Relaxed structures from a DFT study of these cases:
- atomic H on the Si-terminated TaSi2(10-12) surface; 1.0 H atoms/nm²
- subsurface interstitial H under the Si-terminated TaSi2(10-12) surface; 1.0 H atoms/nm²
- inward diffusion of H at the Si-terminated TaSi2(10-12) surface; 1.0 H atoms/nm²
- outward diffusion of H at the Si-terminated TaSi2(10-12) surface; 1.0 H atoms/nm²
- the transition state for diffusion of H into the Si-terminated TaSi2(10-12) surface; 1.0 H atoms/nm²

They can include metastable forms, forms that only their symmetry keeps from distorting, and reference structures, such as a clean host or a free molecule. Many lattices were held, and may come from another functional. Learned potentials proposed many of the starting structures, and made any amorphous part.

A slab (1 H, 52 Si and 24 Ta atoms), relaxed in rev-vdW-DF2 with the first 24 atoms held:
77
Lattice="9.6002 0 0 0 10.607 0 0 0 23.9" pbc="T T F"
Si 1.147 6.573 5.538
Si 5.947 6.573 5.538
Si 3.547 10.157 5.5
Si 8.347 10.157 5.5
Si 2.4 2.47 5.988
Si 7.2 2.47 5.988
Si 3.654 5.536 6.361
Si 8.454 5.536 6.361
Ta 1.2 9.047 6.38
Ta 6 9.047 6.38
Ta 0 1.433 6.81
Ta 4.8 1.433 6.81
Ta 1.2 4.425 7.24
Ta 6 4.425 7.24
Si 3.654 7.937 7.259
Si 8.454 7.937 7.259
Si 2.4 0.395 7.632
Si 7.2 0.395 7.632
Si 3.547 3.315 8.12
Si 8.347 3.315 8.12
Si 1.147 6.899 8.082
Si 5.947 6.899 8.082
Si 0 9.819 8.569
Si 4.8 9.819 8.569
Si 1.251 2.266 8.933
Si 6.052 2.264 8.932
Ta 3.589 5.785 8.979
Ta 8.389 5.785 8.982
Ta 2.39 8.77 9.411
Ta 7.19 8.769 9.411
Ta 3.592 1.16 9.83
Ta 8.391 1.16 9.83
Si 1.244 4.671 9.83
Si 6.042 4.668 9.828
Si 4.788 7.752 10.214
Si 9.593 7.753 10.214
Si 1.133 0.056 10.719
Si 5.932 0.055 10.721
Si 3.549 3.646 10.695
Si 8.35 3.649 10.698
Si 2.38 6.57 11.155
Si 7.177 6.569 11.152
Si 8.446 9.636 11.55
Ta 1.203 2.541 11.564
Ta 6.004 2.54 11.557
Si 3.647 9.639 11.551
Ta 0.003 5.563 11.975
Ta 4.797 5.564 11.975
Si 3.667 1.435 12.429
Si 8.456 1.428 12.426
Ta 1.175 8.523 12.412
Ta 5.976 8.516 12.404
Si 2.391 4.52 12.79
Si 7.177 4.507 12.79
Si 1.154 0.353 13.349
Si 3.53 7.423 13.278
Si 8.327 7.42 13.258
Si 5.958 0.35 13.354
Si 4.796 3.265 13.818
Si 9.577 3.263 13.791
Ta 3.564 9.88 14.129
Ta 8.367 9.872 14.129
Si 1.186 6.45 14.289
Si 6.004 6.426 14.284
Ta 2.391 2.276 14.498
Ta 7.192 2.292 14.491
Ta 3.638 5.272 14.92
Ta 8.413 5.256 14.924
Si 6 8.917 15.049
Si 1.205 8.914 15.065
Si 0.058 1.243 15.355
Si 4.866 1.26 15.358
Si 1.272 4.358 15.591
Si 5.986 4.347 15.711
Si 3.911 7.699 15.685
Si 8.68 7.695 15.658
H 9.523 4.59 16.496

A slab (1 H, 52 Si and 24 Ta atoms), relaxed in rev-vdW-DF2 with the first 24 atoms held:
77
Lattice="9.6002 0 0 0 10.607 0 0 0 23.9" pbc="T T F"
Si 1.147 6.573 5.538
Si 5.947 6.573 5.538
Si 3.547 10.157 5.5
Si 8.347 10.157 5.5
Si 2.4 2.47 5.988
Si 7.2 2.47 5.988
Si 3.654 5.536 6.361
Si 8.454 5.536 6.361
Ta 1.2 9.047 6.38
Ta 6 9.047 6.38
Ta 0 1.433 6.81
Ta 4.8 1.433 6.81
Ta 1.2 4.425 7.24
Ta 6 4.425 7.24
Si 3.654 7.937 7.259
Si 8.454 7.937 7.259
Si 2.4 0.395 7.632
Si 7.2 0.395 7.632
Si 3.547 3.315 8.12
Si 8.347 3.315 8.12
Si 1.147 6.899 8.082
Si 5.947 6.899 8.082
Si 0 9.819 8.569
Si 4.8 9.819 8.569
Si 1.251 2.266 8.927
Si 6.054 2.269 8.933
Ta 3.589 5.788 8.976
Ta 8.389 5.79 8.979
Ta 2.394 8.771 9.415
Ta 7.192 8.767 9.411
Ta 3.59 1.157 9.843
Ta 8.396 1.163 9.824
Si 1.244 4.674 9.827
Si 6.044 4.677 9.826
Si 4.794 7.752 10.22
Si 9.592 7.753 10.215
Si 1.139 0.053 10.718
Si 5.935 0.055 10.686
Si 3.554 3.646 10.694
Si 8.351 3.658 10.685
Si 2.388 6.57 11.157
Si 7.174 6.575 11.152
Ta 1.217 2.536 11.555
Ta 6.015 2.541 11.565
Si 3.644 9.632 11.579
Si 8.443 9.633 11.557
Ta 4.798 5.548 11.976
Ta 0.001 5.57 11.969
Si 8.477 1.429 12.414
Ta 1.178 8.513 12.402
Ta 5.98 8.527 12.419
Si 3.667 1.433 12.457
Si 2.382 4.527 12.775
Si 7.184 4.536 12.779
Si 5.93 0.408 13.215
Si 1.125 0.35 13.327
Si 3.53 7.421 13.298
Si 8.323 7.425 13.271
Si 4.804 3.263 13.828
Si 9.598 3.3 13.794
Ta 3.58 9.93 14.184
Ta 8.333 9.893 14.153
Si 1.186 6.433 14.295
Si 5.984 6.372 14.274
Ta 2.341 2.312 14.468
Ta 7.236 2.338 14.461
Ta 3.59 5.245 14.915
Ta 8.397 5.269 14.917
Si 1.159 8.893 15.031
Si 6.004 8.817 15.07
Si 0.046 1.316 15.346
H 3.158 0.788 15.389
Si 5.731 0.594 15.578
Si 1.164 4.359 15.713
Si 5.981 4.35 15.722
Si 3.896 7.671 15.716
Si 8.603 7.69 15.685

A slab (1 H, 52 Si and 24 Ta atoms), relaxed in rev-vdW-DF2 with the first 24 atoms held:
77
Lattice="9.6002 0 0 0 10.607 0 0 0 23.9" pbc="T T F"
Si 1.147 6.573 5.538
Si 5.947 6.573 5.538
Si 3.547 10.157 5.5
Si 8.347 10.157 5.5
Si 2.4 2.47 5.988
Si 7.2 2.47 5.988
Si 3.654 5.536 6.361
Si 8.454 5.536 6.361
Ta 1.2 9.047 6.38
Ta 6 9.047 6.38
Ta 0 1.433 6.81
Ta 4.8 1.433 6.81
Ta 1.2 4.425 7.24
Ta 6 4.425 7.24
Si 3.654 7.937 7.259
Si 8.454 7.937 7.259
Si 2.4 0.395 7.632
Si 7.2 0.395 7.632
Si 3.547 3.315 8.12
Si 8.347 3.315 8.12
Si 1.147 6.899 8.082
Si 5.947 6.899 8.082
Si 0 9.819 8.569
Si 4.8 9.819 8.569
Si 1.254 2.265 8.936
Si 6.052 2.264 8.935
Ta 3.59 5.784 8.976
Ta 8.39 5.785 8.978
Ta 2.388 8.77 9.41
Ta 7.187 8.773 9.41
Ta 3.59 1.16 9.832
Ta 8.394 1.163 9.834
Si 1.245 4.671 9.827
Si 6.044 4.669 9.827
Si 4.788 7.752 10.212
Si 9.586 7.75 10.211
Si 1.132 0.055 10.712
Si 5.93 0.056 10.726
Si 3.55 3.648 10.701
Si 8.354 3.652 10.703
Si 2.385 6.569 11.147
Si 7.178 6.57 11.15
Ta 1.206 2.539 11.567
Ta 6.009 2.542 11.564
Si 3.645 9.634 11.551
Si 8.444 9.636 11.551
Ta 0.005 5.578 11.96
Ta 4.802 5.567 11.965
Si 3.67 1.429 12.439
Si 8.451 1.438 12.434
Ta 1.167 8.516 12.397
Ta 5.967 8.517 12.407
Si 2.376 4.529 12.782
Si 7.178 4.529 12.789
Si 1.186 0.345 13.338
Si 3.517 7.408 13.275
Si 8.314 7.404 13.271
Si 5.965 0.353 13.36
Si 0.002 3.294 13.827
Si 4.777 3.275 13.81
Ta 8.37 9.844 14.126
Ta 3.57 9.866 14.129
Si 1.178 6.442 14.301
Si 5.972 6.432 14.302
Ta 2.377 2.308 14.501
Ta 7.171 2.323 14.497
Ta 3.59 5.26 14.919
Ta 8.389 5.252 14.932
Si 1.204 8.874 15.036
Si 5.992 8.898 15.049
Si 9.552 1.256 15.238
Si 4.858 1.253 15.361
Si 1.182 4.421 15.709
Si 5.955 4.361 15.709
Si 3.894 7.683 15.683
Si 8.656 7.674 15.68
H 1.279 1.552 16.124

A slab (1 H, 52 Si and 24 Ta atoms), relaxed in rev-vdW-DF2 with the first 24 atoms held:
77
Lattice="9.6002 0 0 0 10.607 0 0 0 23.9" pbc="T T F"
Si 1.147 6.573 5.538
Si 5.947 6.573 5.538
Si 3.547 10.157 5.5
Si 8.347 10.157 5.5
Si 2.4 2.47 5.988
Si 7.2 2.47 5.988
Si 3.654 5.536 6.361
Si 8.454 5.536 6.361
Ta 1.2 9.047 6.38
Ta 6 9.047 6.38
Ta 0 1.433 6.81
Ta 4.8 1.433 6.81
Ta 1.2 4.425 7.24
Ta 6 4.425 7.24
Si 3.654 7.937 7.259
Si 8.454 7.937 7.259
Si 2.4 0.395 7.632
Si 7.2 0.395 7.632
Si 3.547 3.315 8.12
Si 8.347 3.315 8.12
Si 1.147 6.899 8.082
Si 5.947 6.899 8.082
Si 0 9.819 8.569
Si 4.8 9.819 8.569
Si 1.254 2.262 8.932
Si 6.049 2.261 8.915
Ta 3.589 5.789 8.979
Ta 8.393 5.786 8.976
Ta 2.391 8.768 9.418
Ta 7.191 8.769 9.408
Ta 3.589 1.159 9.834
Ta 8.384 1.152 9.833
Si 1.243 4.669 9.829
Si 6.051 4.683 9.816
Si 4.794 7.756 10.223
Si 9.585 7.752 10.217
Si 1.126 0.041 10.732
Si 8.355 3.643 10.688
Si 3.543 3.652 10.685
Si 5.936 0.045 10.754
Si 2.379 6.565 11.153
Si 7.178 6.574 11.153
Ta 5.991 2.575 11.504
Ta 1.217 2.525 11.561
Si 3.651 9.636 11.578
Si 8.42 9.625 11.575
Ta -0.001 5.562 11.967
Ta 4.8 5.56 11.96
Si 3.65 1.421 12.428
Si 8.53 1.4 12.427
Ta 1.173 8.5 12.41
Ta 5.964 8.513 12.443
Si 2.371 4.514 12.786
Si 7.19 4.504 12.775
H 6.296 1.465 12.999
Si 3.521 7.392 13.292
Si 8.323 7.388 13.292
Si 1.181 0.327 13.37
Si 4.782 3.29 13.771
Si 9.584 3.261 13.809
Si 5.976 0.027 13.971
Ta 3.551 9.834 14.165
Ta 8.403 9.834 14.167
Si 5.982 6.341 14.266
Si 1.174 6.401 14.314
Ta 2.38 2.304 14.493
Ta 7.172 2.267 14.455
Ta 3.585 5.225 14.926
Ta 8.389 5.222 14.924
Si 1.185 8.841 15.066
Si 6.047 8.596 15.223
Si 0.067 1.254 15.356
Si 4.727 1.436 15.446
Si 1.157 4.329 15.721
Si 5.966 4.315 15.724
Si 3.779 7.639 15.724
Si 8.65 7.634 15.716

A slab (1 H, 52 Si and 24 Ta atoms), relaxed in rev-vdW-DF2 with the first 24 atoms held:
77
Lattice="9.6002 0 0 0 10.607 0 0 0 23.9" pbc="T T F"
Si 1.147 6.573 5.538
Si 5.947 6.573 5.538
Si 3.547 10.157 5.5
Si 8.347 10.157 5.5
Si 2.4 2.47 5.988
Si 7.2 2.47 5.988
Si 3.654 5.536 6.361
Si 8.454 5.536 6.361
Ta 1.2 9.047 6.38
Ta 6 9.047 6.38
Ta 0 1.433 6.81
Ta 4.8 1.433 6.81
Ta 1.2 4.425 7.24
Ta 6 4.425 7.24
Si 3.654 7.937 7.259
Si 8.454 7.937 7.259
Si 2.4 0.395 7.632
Si 7.2 0.395 7.632
Si 3.547 3.315 8.12
Si 8.347 3.315 8.12
Si 1.147 6.899 8.082
Si 5.947 6.899 8.082
Si 0 9.819 8.569
Si 4.8 9.819 8.569
Si 1.252 2.264 8.929
Si 6.055 2.265 8.931
Ta 3.592 5.786 8.979
Ta 8.394 5.787 8.981
Ta 2.388 8.769 9.412
Ta 7.189 8.77 9.412
Ta 3.594 1.156 9.831
Ta 8.391 1.161 9.833
Si 1.251 4.67 9.837
Si 6.051 4.675 9.832
Si 4.79 7.754 10.217
Si 9.587 7.759 10.223
Si 3.573 3.643 10.648
Si 1.13 0.046 10.725
Si 5.931 0.052 10.725
Si 8.348 3.65 10.7
Si 2.375 6.597 11.129
Si 7.181 6.572 11.156
Ta 1.203 2.528 11.547
Ta 6.008 2.539 11.56
Si 3.642 9.628 11.561
Si 8.438 9.635 11.559
Ta 4.794 5.569 11.973
Ta 9.596 5.561 11.976
Si 3.676 1.422 12.438
Si 8.465 1.438 12.435
Ta 1.164 8.524 12.432
Ta 5.968 8.511 12.414
Si 2.539 4.371 12.768
Si 7.175 4.523 12.8
H 1.406 5.522 13.168
Si 1.166 0.376 13.336
Si 3.488 7.401 13.304
Si 8.331 7.418 13.293
Si 5.962 0.355 13.357
Si 4.822 3.26 13.844
Si 9.588 3.29 13.803
Ta 3.564 9.874 14.14
Ta 8.369 9.881 14.135
Si 5.975 6.433 14.308
Ta 2.396 2.312 14.501
Ta 7.2 2.298 14.501
Si 1.166 6.589 14.585
Ta 3.613 5.256 14.95
Ta 8.394 5.272 14.94
Si 6 8.928 15.051
Si 1.164 9.026 15.104
Si 0.06 1.278 15.346
Si 4.864 1.254 15.367
Si 1.17 4.35 15.714
Si 5.986 4.367 15.721
Si 3.921 7.684 15.697
Si 8.599 7.706 15.709

A slab (1 H, 52 Si and 24 Ta atoms), relaxed in rev-vdW-DF2 with the first 24 atoms held:
77
Lattice="9.6002 0 0 0 10.607 0 0 0 23.9" pbc="T T F"
Si 1.147 6.573 5.538
Si 5.947 6.573 5.538
Si 3.547 10.157 5.5
Si 8.347 10.157 5.5
Si 2.4 2.47 5.988
Si 7.2 2.47 5.988
Si 3.654 5.536 6.361
Si 8.454 5.536 6.361
Ta 1.2 9.047 6.38
Ta 6 9.047 6.38
Ta 0 1.433 6.81
Ta 4.8 1.433 6.81
Ta 1.2 4.425 7.24
Ta 6 4.425 7.24
Si 3.654 7.937 7.259
Si 8.454 7.937 7.259
Si 2.4 0.395 7.632
Si 7.2 0.395 7.632
Si 3.547 3.315 8.12
Si 8.347 3.315 8.12
Si 1.147 6.899 8.082
Si 5.947 6.899 8.082
Si 0 9.819 8.569
Si 4.8 9.819 8.569
Si 1.249 2.262 8.931
Si 6.052 2.266 8.93
Ta 3.591 5.788 8.978
Ta 8.39 5.789 8.981
Ta 2.392 8.768 9.414
Ta 7.19 8.768 9.418
Ta 3.595 1.157 9.829
Ta 8.392 1.16 9.833
Si 1.246 4.673 9.823
Si 6.049 4.674 9.823
Si 4.8 7.748 10.232
Si 9.59 7.754 10.219
Si 1.131 0.052 10.723
Si 5.937 0.051 10.712
Si 3.542 3.646 10.687
Si 8.347 3.65 10.688
Si 2.378 6.574 11.151
Si 7.175 6.587 11.165
Ta 6 2.546 11.549
Ta 1.195 2.541 11.554
Si 3.647 9.636 11.551
Si 8.441 9.638 11.558
Ta 4.796 5.553 11.949
Ta 0.007 5.554 11.959
Si 3.654 1.443 12.429
Si 8.467 1.434 12.438
Ta 1.18 8.519 12.412
Ta 5.975 8.534 12.489
Si 2.38 4.509 12.79
Si 7.182 4.511 12.781
Si 1.142 0.366 13.35
Si 5.922 0.43 13.272
Si 3.523 7.41 13.291
Si 8.375 7.379 13.298
Si 4.787 3.309 13.781
Si 9.591 3.277 13.809
Ta 3.541 9.898 14.118
Ta 8.347 9.871 14.143
Si 5.98 6.345 14.232
H 6.924 8.536 14.189
Si 1.195 6.428 14.299
Ta 2.385 2.31 14.486
Ta 7.187 2.308 14.493
Ta 8.394 5.25 14.919
Ta 3.601 5.264 14.922
Si 1.225 8.951 15.075
Si 0.058 1.281 15.368
Si 4.839 1.284 15.368
Si 5.882 9.491 15.372
Si 4.173 7.7 15.624
Si 5.967 4.332 15.715
Si 1.175 4.362 15.712
Si 8.862 7.652 15.705

A slab (1 H, 52 Si and 24 Ta atoms), relaxed in rev-vdW-DF2 with the first 24 atoms held:
77
Lattice="9.6002 0 0 0 10.607 0 0 0 23.9" pbc="T T F"
Si 1.147 6.573 5.538
Si 5.947 6.573 5.538
Si 3.547 10.157 5.5
Si 8.347 10.157 5.5
Si 2.4 2.47 5.988
Si 7.2 2.47 5.988
Si 3.654 5.536 6.361
Si 8.454 5.536 6.361
Ta 1.2 9.047 6.38
Ta 6 9.047 6.38
Ta 0 1.433 6.81
Ta 4.8 1.433 6.81
Ta 1.2 4.425 7.24
Ta 6 4.425 7.24
Si 3.654 7.937 7.259
Si 8.454 7.937 7.259
Si 2.4 0.395 7.632
Si 7.2 0.395 7.632
Si 3.547 3.315 8.12
Si 8.347 3.315 8.12
Si 1.147 6.899 8.082
Si 5.947 6.899 8.082
Si 0 9.819 8.569
Si 4.8 9.819 8.569
Si 1.253 2.264 8.94
Si 6.047 2.263 8.934
Ta 3.586 5.787 8.979
Ta 8.39 5.783 8.981
Ta 2.389 8.77 9.413
Ta 7.188 8.772 9.411
Ta 3.592 1.162 9.835
Ta 8.392 1.162 9.84
Si 1.26 4.665 9.826
Si 6.018 4.684 9.825
Si 4.788 7.755 10.216
Si 9.591 7.753 10.213
Si 8.261 3.671 10.633
Si 1.133 0.051 10.728
Si 5.932 0.052 10.728
Si 3.556 3.649 10.703
Si 7.174 6.576 11.15
Si 2.387 6.571 11.157
Ta 1.218 2.531 11.59
Ta 6.014 2.538 11.564
Si 3.646 9.633 11.558
Si 8.445 9.624 11.559
Ta 9.596 5.583 11.946
Ta 4.804 5.567 11.98
H 9.431 3.676 12.219
Si 3.67 1.43 12.441
Ta 1.174 8.513 12.415
Ta 5.971 8.512 12.41
Si 8.462 1.394 12.45
Si 2.401 4.529 12.802
Si 7.16 4.527 12.813
Si 3.518 7.41 13.288
Si 8.318 7.402 13.287
Si 1.164 0.345 13.363
Si 5.965 0.344 13.365
Si 4.8 3.265 13.825
Si 0.007 3.152 14.041
Ta 3.572 9.866 14.136
Ta 8.373 9.855 14.14
Si 1.179 6.406 14.282
Si 5.987 6.426 14.317
Ta 2.402 2.291 14.508
Ta 7.193 2.29 14.5
Ta 8.409 5.243 14.929
Ta 3.611 5.253 14.936
Si 1.214 8.895 15.06
Si 5.998 8.903 15.058
Si 0.106 1.124 15.445
Si 4.868 1.251 15.367
Si 5.985 4.35 15.718
Si 3.886 7.679 15.69
Si 8.737 7.665 15.685
Si 1.217 4.4 15.753

A slab (1 H, 52 Si and 24 Ta atoms), relaxed in rev-vdW-DF2 with the first 24 atoms held:
77
Lattice="9.6002 0 0 0 10.607 0 0 0 23.9" pbc="T T F"
Si 1.147 6.573 5.538
Si 5.947 6.573 5.538
Si 3.547 10.157 5.5
Si 8.347 10.157 5.5
Si 2.4 2.47 5.988
Si 7.2 2.47 5.988
Si 3.654 5.536 6.361
Si 8.454 5.536 6.361
Ta 1.2 9.047 6.38
Ta 6 9.047 6.38
Ta 0 1.433 6.81
Ta 4.8 1.433 6.81
Ta 1.2 4.425 7.24
Ta 6 4.425 7.24
Si 3.654 7.937 7.259
Si 8.454 7.937 7.259
Si 2.4 0.395 7.632
Si 7.2 0.395 7.632
Si 3.547 3.315 8.12
Si 8.347 3.315 8.12
Si 1.147 6.899 8.082
Si 5.947 6.899 8.082
Si 0 9.819 8.569
Si 4.8 9.819 8.569
Si 1.256 2.271 8.925
Si 6.049 2.264 8.936
Ta 3.589 5.789 8.979
Ta 8.388 5.788 8.978
Ta 2.397 8.76 9.412
Ta 7.197 8.776 9.424
Ta 3.593 1.16 9.832
Ta 8.39 1.163 9.833
Si 1.245 4.68 9.82
Si 6.043 4.672 9.829
Si 9.595 7.748 10.226
Si 4.791 7.754 10.22
Si 1.125 0.038 10.657
Si 5.925 0.046 10.735
Si 3.55 3.651 10.689
Si 8.344 3.651 10.692
Si 2.381 6.568 11.16
Si 7.183 6.57 11.156
Ta 1.205 2.548 11.543
Ta 5.995 2.532 11.559
Si 3.629 9.637 11.574
Si 8.475 9.649 11.579
Ta 0.004 5.558 11.971
Ta 4.805 5.563 11.974
H 1.042 0.825 12.22
Si 3.645 1.437 12.446
Si 8.419 1.449 12.432
Ta 1.17 8.507 12.436
Ta 5.975 8.513 12.413
Si 2.389 4.509 12.784
Si 7.176 4.514 12.787
Si 3.526 7.398 13.287
Si 8.326 7.404 13.288
Si 5.972 0.339 13.379
Si 0.006 3.268 13.785
Si 4.793 3.269 13.811
Si 1.19 0.126 13.904
Ta 3.595 9.848 14.162
Ta 8.364 9.85 14.163
Si 1.186 6.36 14.277
Si 5.981 6.408 14.311
Ta 2.398 2.311 14.529
Ta 7.185 2.31 14.503
Ta 3.594 5.233 14.93
Ta 8.394 5.231 14.922
Si 5.991 8.856 15.063
Si 1.238 8.661 15.179
Si 4.854 1.279 15.357
Si 9.542 1.427 15.447
Si 1.157 4.324 15.732
Si 5.963 4.341 15.722
Si 8.598 7.65 15.713
Si 3.831 7.655 15.708

A slab (1 H, 52 Si and 24 Ta atoms), relaxed in rev-vdW-DF2 with the first 24 atoms held:
77
Lattice="9.6002 0 0 0 10.607 0 0 0 23.9" pbc="T T F"
Si 1.147 6.573 5.538
Si 5.947 6.573 5.538
Si 3.547 10.157 5.5
Si 8.347 10.157 5.5
Si 2.4 2.47 5.988
Si 7.2 2.47 5.988
Si 3.654 5.536 6.361
Si 8.454 5.536 6.361
Ta 1.2 9.047 6.38
Ta 6 9.047 6.38
Ta 0 1.433 6.81
Ta 4.8 1.433 6.81
Ta 1.2 4.425 7.24
Ta 6 4.425 7.24
Si 3.654 7.937 7.259
Si 8.454 7.937 7.259
Si 2.4 0.395 7.632
Si 7.2 0.395 7.632
Si 3.547 3.315 8.12
Si 8.347 3.315 8.12
Si 1.147 6.899 8.082
Si 5.947 6.899 8.082
Si 0 9.819 8.569
Si 4.8 9.819 8.569
Si 1.256 2.27 8.921
Si 6.055 2.268 8.932
Ta 3.587 5.785 8.982
Ta 8.386 5.783 8.981
Ta 2.388 8.773 9.417
Ta 7.189 8.765 9.413
Ta 3.612 1.165 9.835
Ta 8.391 1.161 9.84
Si 1.24 4.675 9.829
Si 6.04 4.673 9.83
Si 4.794 7.744 10.216
Si 9.586 7.743 10.221
Si 5.94 0.046 10.73
Si 3.55 3.664 10.699
Si 8.349 3.651 10.701
Si 1.021 10.59 10.724
Si 2.382 6.568 11.16
Si 7.184 6.562 11.16
H 2.438 1.112 11.342
Ta 1.178 2.541 11.552
Ta 5.999 2.537 11.559
Si 3.665 9.598 11.553
Si 8.413 9.619 11.578
Ta 0.006 5.565 11.978
Ta 4.805 5.566 11.98
Ta 1.171 8.519 12.413
Ta 5.972 8.506 12.414
Si 3.809 1.415 12.547
Si 8.456 1.431 12.453
Si 2.382 4.508 12.796
Si 7.185 4.513 12.797
Si 3.517 7.403 13.292
Si 8.322 7.405 13.294
Si 1.152 0.346 13.411
Si 5.996 0.331 13.399
Si -0.001 3.274 13.821
Si 4.818 3.31 13.841
Ta 3.571 9.872 14.124
Ta 8.379 9.866 14.15
Si 1.182 6.424 14.316
Si 5.983 6.425 14.316
Ta 2.402 2.304 14.505
Ta 7.198 2.31 14.515
Ta 3.594 5.258 14.935
Ta 8.401 5.251 14.934
Si 1.212 8.886 15.067
Si 6.002 8.893 15.066
Si 0.042 1.288 15.379
Si 4.851 1.282 15.374
Si 1.175 4.35 15.721
Si 5.979 4.367 15.742
Si 3.892 7.685 15.694
Si 8.696 7.675 15.696

A slab (1 H, 52 Si and 24 Ta atoms), relaxed in rev-vdW-DF2 with the first 24 atoms held:
77
Lattice="9.6002 0 0 0 10.607 0 0 0 23.9" pbc="T T F"
Si 1.147 6.573 5.538
Si 5.947 6.573 5.538
Si 3.547 10.157 5.5
Si 8.347 10.157 5.5
Si 2.4 2.47 5.988
Si 7.2 2.47 5.988
Si 3.654 5.536 6.361
Si 8.454 5.536 6.361
Ta 1.2 9.047 6.38
Ta 6 9.047 6.38
Ta 0 1.433 6.81
Ta 4.8 1.433 6.81
Ta 1.2 4.425 7.24
Ta 6 4.425 7.24
Si 3.654 7.937 7.259
Si 8.454 7.937 7.259
Si 2.4 0.395 7.632
Si 7.2 0.395 7.632
Si 3.547 3.315 8.12
Si 8.347 3.315 8.12
Si 1.147 6.899 8.082
Si 5.947 6.899 8.082
Si 0 9.819 8.569
Si 4.8 9.819 8.569
Si 1.252 2.255 8.932
Si 6.052 2.267 8.934
Ta 3.581 5.785 8.986
Ta 8.386 5.782 8.981
Ta 2.394 8.781 9.406
Ta 7.19 8.766 9.411
Ta 3.59 1.156 9.838
Ta 8.394 1.159 9.833
Si 1.215 4.647 9.817
Si 6.038 4.672 9.831
Si 4.815 7.739 10.202
Si 9.576 7.749 10.208
Si 1.114 0.056 10.733
Si 5.966 0.068 10.709
Si 3.545 3.645 10.702
Si 8.339 3.646 10.705
Si 2.365 6.424 11.197
Si 7.179 6.562 11.161
H 2.62 8.293 11.225
Ta 1.198 2.534 11.56
Ta 5.997 2.543 11.563
Si 8.435 9.632 11.557
Si 3.752 9.738 11.562
Ta -0.001 5.559 11.981
Ta 4.794 5.566 11.979
Si 8.462 1.43 12.443
Ta 1.149 8.493 12.424
Ta 5.964 8.513 12.412
Si 3.655 1.473 12.451
Si 2.376 4.481 12.833
Si 7.172 4.51 12.803
Si 3.519 7.394 13.328
Si 8.308 7.4 13.291
Si 1.157 0.347 13.366
Si 5.961 0.354 13.366
Si 4.797 3.274 13.835
Si 9.591 3.266 13.82
Ta 3.563 9.867 14.133
Ta 8.362 9.863 14.131
Si 1.173 6.419 14.338
Si 5.976 6.421 14.32
Ta 2.387 2.289 14.517
Ta 7.19 2.298 14.507
Ta 3.595 5.249 14.949
Ta 8.392 5.246 14.934
Si 1.192 8.907 15.064
Si 5.996 8.9 15.06
Si 0.045 1.258 15.36
Si 4.849 1.252 15.36
Si 1.162 4.334 15.73
Si 5.973 4.349 15.73
Si 3.9 7.681 15.716
Si 8.68 7.676 15.692

A slab (1 H, 52 Si and 24 Ta atoms), relaxed in rev-vdW-DF2 with the first 24 atoms held:
77
Lattice="9.6002 0 0 0 10.607 0 0 0 23.9" pbc="T T F"
Si 1.147 6.573 5.538
Si 5.947 6.573 5.538
Si 3.547 10.157 5.5
Si 8.347 10.157 5.5
Si 2.4 2.47 5.988
Si 7.2 2.47 5.988
Si 3.654 5.536 6.361
Si 8.454 5.536 6.361
Ta 1.2 9.047 6.38
Ta 6 9.047 6.38
Ta 0 1.433 6.81
Ta 4.8 1.433 6.81
Ta 1.2 4.425 7.24
Ta 6 4.425 7.24
Si 3.654 7.937 7.259
Si 8.454 7.937 7.259
Si 2.4 0.395 7.632
Si 7.2 0.395 7.632
Si 3.547 3.315 8.12
Si 8.347 3.315 8.12
Si 1.147 6.899 8.082
Si 5.947 6.899 8.082
Si 0 9.819 8.569
Si 4.8 9.819 8.569
Si 1.252 2.263 8.933
Si 6.047 2.261 8.943
Ta 3.593 5.785 8.983
Ta 8.394 5.782 8.975
Ta 2.387 8.773 9.407
Ta 7.188 8.776 9.406
Ta 3.588 1.157 9.835
Ta 8.387 1.159 9.834
Si 1.244 4.665 9.828
Si 6.053 4.665 9.822
Si 4.789 7.77 10.203
Si 9.587 7.754 10.21
Si 1.126 0.047 10.725
Si 5.929 0.056 10.726
Si 3.563 3.643 10.721
Si 8.347 3.645 10.701
Si 2.368 6.572 11.143
Si 7.189 6.574 11.143
Ta 1.203 2.53 11.557
Ta 6.002 2.533 11.583
Si 3.64 9.633 11.559
Si 8.441 9.633 11.555
Ta 4.807 5.614 11.911
Ta 9.599 5.561 11.967
Si 3.646 1.429 12.43
Si 8.464 1.428 12.437
Ta 1.164 8.509 12.408
Ta 5.971 8.51 12.414
Si 2.348 4.512 12.78
Si 7.177 4.525 12.781
Si 5.958 0.345 13.345
Si 3.512 7.405 13.276
Si 8.328 7.41 13.274
Si 1.157 0.338 13.361
H 4.834 4.757 13.595
Si 9.589 3.265 13.814
Si 4.794 3.037 14.027
Ta 3.571 9.854 14.141
Ta 8.366 9.863 14.134
Si 1.18 6.421 14.304
Si 6.019 6.479 14.357
Ta 2.375 2.283 14.501
Ta 7.199 2.283 14.507
Ta 3.613 5.225 14.906
Ta 8.395 5.253 14.927
Si 1.202 8.899 15.056
Si 5.995 8.916 15.067
Si 0.06 1.242 15.362
Si 4.95 1.068 15.482
Si 1.167 4.339 15.71
Si 3.906 7.657 15.679
Si 8.708 7.679 15.685
Si 6.02 4.368 15.764
